Relaxed structures: In0.375Al0.625P0.9375Sb0.0625/Hg0.3125Zn0.6875S0.4375Te0.5625 on In0.3125Ga0.6875As(110)

Each layer is strained to the substrate's lattice, and an alloy is one quasirandom cell.

Bulk Hg0.3125Zn0.6875S0.4375Te0.5625, strained in its (110) plane (5 Hg, 7 S, 9 Te and 11 Zn atoms), relaxed in r2SCAN+rVV10:
32
Lattice="8.184 0 0 0 11.574 0 0 0 8.5484" pbc="T T T"
S 2.036 4.495 0.798
Zn 0.195 5.925 0.824
Zn 3.901 5.924 0.826
Te 6.147 4.553 0.925
Hg 0.065 0.209 0.993
Te 6.119 9.964 0.984
Te 2.103 9.906 1.061
Zn 4.087 11.513 1.052
Hg 2.08 3.233 3.065
Te 0.055 7.195 3.112
Zn 6.109 8.645 3.215
Te 4.061 1.278 3.253
Te 4.032 7.084 3.258
Te 8.152 1.497 3.432
Hg 5.994 3.298 3.362
Zn 2.067 8.771 3.442
Hg 0.049 5.748 5.445
S 2.009 9.979 5.446
Te 6.187 10.026 5.428
Zn 3.907 11.329 5.384
S 2.188 4.368 5.503
S 6.001 4.52 5.546
Zn 0.212 11.502 5.545
Zn 4.046 5.754 5.573
S 0.246 1.491 7.309
Zn 2.053 8.544 7.348
Hg 6.234 2.693 7.377
Zn 1.969 3.094 7.427
S 4.026 7.217 7.412
Te 3.895 1.335 7.45
S 0.052 7.297 7.513
Zn 6.116 8.37 7.465

A superlattice of the two layers (20 Al, 10 Hg, 12 In, 30 P, 14 S, 2 Sb, 18 Te and 22 Zn atoms), relaxed in r2SCAN:
128
Lattice="8.184 0 0 0 11.574 0 0 0 32.8682" pbc="T T T"
P 6.139 10.109 0.8
P 2.177 4.264 0.892
In 0.074 5.685 0.914
Al 4.031 5.775 0.959
P 2.092 10.001 0.983
In 0.051 11.537 0.967
In 4.087 11.55 1.049
P 6.03 4.443 1.109
P 0.01 1.713 2.846
Al 2.08 2.981 2.911
P 3.984 7.161 2.932
In 5.973 8.773 2.918
P 4.095 1.612 3.027
Al 6.118 2.997 2.999
Al 2.234 8.788 3
Sb 0.097 7.323 3.079
In 0.045 0.105 4.856
Al 4.081 0.143 4.926
P 2.07 4.351 4.903
Al 4.058 5.764 4.897
P 2.204 10.189 4.942
P 6.02 10.35 4.902
P 6.117 4.405 4.959
Al 0.031 5.647 5.038
P 4.082 1.617 6.772
P 0.014 1.713 6.845
Al 2.092 2.952 6.836
P 3.999 7.159 6.847
P 0.115 7.255 6.773
In 6.121 8.647 6.809
Al 2.095 8.659 6.83
Al 6.093 2.955 6.856
In 0.048 0.085 8.819
In 4.067 0.114 8.821
P 2.179 4.261 8.826
P 6.001 4.307 8.821
In 0.02 5.66 8.759
Al 4.057 5.762 8.809
P 2.083 10.054 8.794
P 6.131 10.226 8.795
P 0.009 1.705 10.794
Al 2.079 2.949 10.833
Al 6.104 2.967 10.813
P 3.989 7.166 10.768
Al 2.222 8.784 10.802
P 4.084 1.586 10.93
Sb 0.079 7.296 10.948
In 5.967 8.794 10.851
P 6.098 4.401 12.747
Al 4.048 5.764 12.726
In 0.051 0.089 12.781
P 2.076 4.354 12.782
P 2.193 10.181 12.761
Al 4.063 0.143 12.852
Al 0.024 5.621 12.926
P 6.019 10.352 12.859
Al 2.075 8.567 14.548
Al 6.08 2.885 14.589
P 3.973 7.153 14.637
In 6.131 8.52 14.644
P 4.055 1.594 14.741
P 0.024 1.784 14.696
Al 2.092 2.996 14.736
P 0.134 7.181 14.69
Zn 4.058 0.147 16.566
S 2.071 4.364 16.644
Zn 0.21 5.845 16.58
Zn 3.911 5.881 16.6
Hg 0.006 0.38 16.704
Te 6.136 4.437 16.722
Te 2.085 10.012 16.783
Te 6.069 10.097 16.925
Te 0.046 7.167 18.844
Te 4.022 1.172 18.978
Hg 2.075 3.141 18.998
Te 4.002 7.025 19.043
Zn 6.073 8.579 19.035
Zn 2.066 8.761 19.146
Hg 5.979 3.117 19.184
Te 8.163 1.388 19.304
Zn 3.903 11.249 21.139
Hg 0.026 5.759 21.197
S 2.004 9.895 21.222
Te 6.182 9.949 21.249
S 2.155 4.352 21.341
S 5.998 4.478 21.296
Zn 4.038 5.702 21.38
Zn 0.213 11.426 21.419
Zn 2.056 8.474 23.149
Te 3.904 1.294 23.171
S 0.234 1.422 23.167
Hg 6.239 2.681 23.162
Zn 1.958 3.027 23.243
S 4.026 7.138 23.239
S 0.046 7.229 23.314
Zn 6.109 8.306 23.286
Zn 0.191 5.822 25.146
S 2.036 4.408 25.167
Zn 3.903 5.826 25.198
Te 6.144 4.459 25.325
Te 6.097 9.908 25.336
Zn 4.074 11.478 25.323
Hg 0.052 0.133 25.408
Te 2.109 9.849 25.411
Te 0.068 7.139 27.411
Te 4.061 1.224 27.53
Hg 2.091 3.199 27.482
Zn 6.097 8.532 27.531
Te 4.017 6.995 27.65
Te 8.165 1.446 27.825
Hg 5.997 3.232 27.809
Zn 2.072 8.711 27.814
Zn 3.922 11.202 29.609
Te 6.189 9.919 29.728
Hg 0.018 5.768 29.769
S 2.01 9.896 29.842
S 2.144 4.348 29.893
Zn 0.195 11.429 29.91
S 6.005 4.481 29.973
Zn 4.037 5.696 30.006
Te 3.996 1.364 31.53
S 0.179 1.392 31.704
Zn 1.979 2.983 31.794
S 0.027 7.321 31.847
S 4.064 7.149 31.932
Zn 6.123 8.515 31.945
Zn 2.059 8.625 31.928
Hg 6.256 2.895 32.076
